Relaxed structures: Fd-3m Si(100) on P-62m SrP(10-10)

6 cells of Si(100) on 2 of SrP(10-10), with [011] along [1-210]; the film is strained by +4.9% and +4.6% in the plane and −4.1% along its normal. The learned potential PET-MAD placed the film on the substrate, for up to three pairs of terminations. DFT then relaxed up to 6 Å on each side of the interface, with the rest of the substrate held and the rest of the film rigid, and the same atoms of each slab alone.

The strained slab of Fd-3m Si(100) alone (H12Si102), relaxed in r2SCAN+rVV10:
114
Lattice="0 8.0547 0 -12.0537 0 0 0 0 35.84" pbc="T T F"
Si -9.713 0.831 7.001
Si -5.695 0.829 6.998
Si -1.677 0.83 7.001
Si -9.713 3.069 7.025
Si -5.695 3.067 7.029
Si -1.677 3.069 7.025
Si -11.722 0.071 7.94
Si -7.704 0.071 7.94
Si -3.687 0.07 7.94
Si -11.722 3.852 7.941
Si -7.704 3.852 7.942
Si -3.685 3.852 7.942
Si -11.722 5.989 9.126
Si -7.704 5.989 9.126
Si -3.686 5.989 9.126
Si -11.722 1.959 9.421
Si -7.704 1.96 9.421
Si -3.686 1.959 9.42
Si -9.713 5.987 10.505
Si -5.696 5.987 10.505
Si -1.678 5.987 10.505
Si -9.713 1.96 10.664
Si -5.695 1.96 10.663
Si -1.677 1.96 10.664
Si -9.715 3.973 11.904
Si -5.697 3.973 11.904
Si -1.679 3.973 11.904
Si -9.715 8.001 11.904
Si -5.697 8.001 11.904
Si -1.679 8.001 11.904
Si -11.724 3.973 13.206
Si -7.706 3.973 13.206
Si -3.688 3.973 13.206
Si -11.724 8.001 13.206
Si -7.706 8.001 13.206
Si -3.688 8.001 13.206
Si -11.724 1.96 14.508
Si -7.706 1.96 14.508
Si -3.688 1.96 14.508
Si -11.724 5.987 14.508
Si -7.706 5.987 14.508
Si -3.688 5.987 14.508
Si -9.715 1.96 15.81
Si -5.697 1.96 15.81
Si -1.679 1.96 15.81
Si -9.715 5.987 15.81
Si -5.697 5.987 15.81
Si -1.679 5.987 15.81
Si -9.715 3.973 17.112
Si -5.697 3.973 17.112
Si -1.679 3.973 17.112
Si -9.715 8.001 17.112
Si -5.697 8.001 17.112
Si -1.679 8.001 17.112
Si -11.724 3.973 18.414
Si -7.706 3.973 18.414
Si -3.688 3.973 18.414
Si -11.724 8.001 18.414
Si -7.706 8.001 18.414
Si -3.688 8.001 18.414
Si -11.724 1.96 19.716
Si -7.706 1.96 19.716
Si -3.688 1.96 19.716
Si -11.724 5.987 19.716
Si -7.706 5.987 19.716
Si -3.688 5.987 19.716
Si -9.715 1.96 21.018
Si -5.697 1.96 21.018
Si -1.679 1.96 21.018
Si -9.715 5.987 21.018
Si -5.697 5.987 21.018
Si -1.679 5.987 21.018
Si -9.715 3.973 22.32
Si -5.697 3.973 22.32
Si -1.679 3.973 22.32
Si -9.715 8.001 22.32
Si -5.697 8.001 22.32
Si -1.679 8.001 22.32
Si -11.724 3.975 23.62
Si -7.707 3.975 23.62
Si -3.689 3.975 23.62
Si -11.724 8.002 23.62
Si -7.707 8.002 23.62
Si -3.689 8.002 23.62
Si -11.703 1.963 24.924
Si -7.685 1.963 24.924
Si -3.667 1.963 24.924
Si -11.703 5.99 24.924
Si -7.685 5.99 24.924
Si -3.667 5.99 24.924
Si -9.69 1.967 26.231
Si -5.672 1.967 26.231
Si -1.654 1.967 26.231
Si -9.69 5.994 26.231
Si -5.672 5.994 26.231
Si -1.654 5.994 26.231
Si -9.981 3.979 27.475
Si -5.963 3.979 27.475
Si -1.946 3.979 27.475
Si -9.981 8.006 27.475
Si -5.963 8.006 27.475
Si -1.946 8.006 27.475
H -11.437 3.981 27.767
H -7.419 3.981 27.767
H -3.401 3.981 27.767
H -11.437 8.009 27.767
H -7.419 8.009 27.767
H -3.401 8.009 27.767
H -9.33 3.977 28.81
H -5.312 3.977 28.81
H -1.295 3.977 28.81
H -9.33 8.005 28.81
H -5.312 8.005 28.81
H -1.295 8.005 28.81
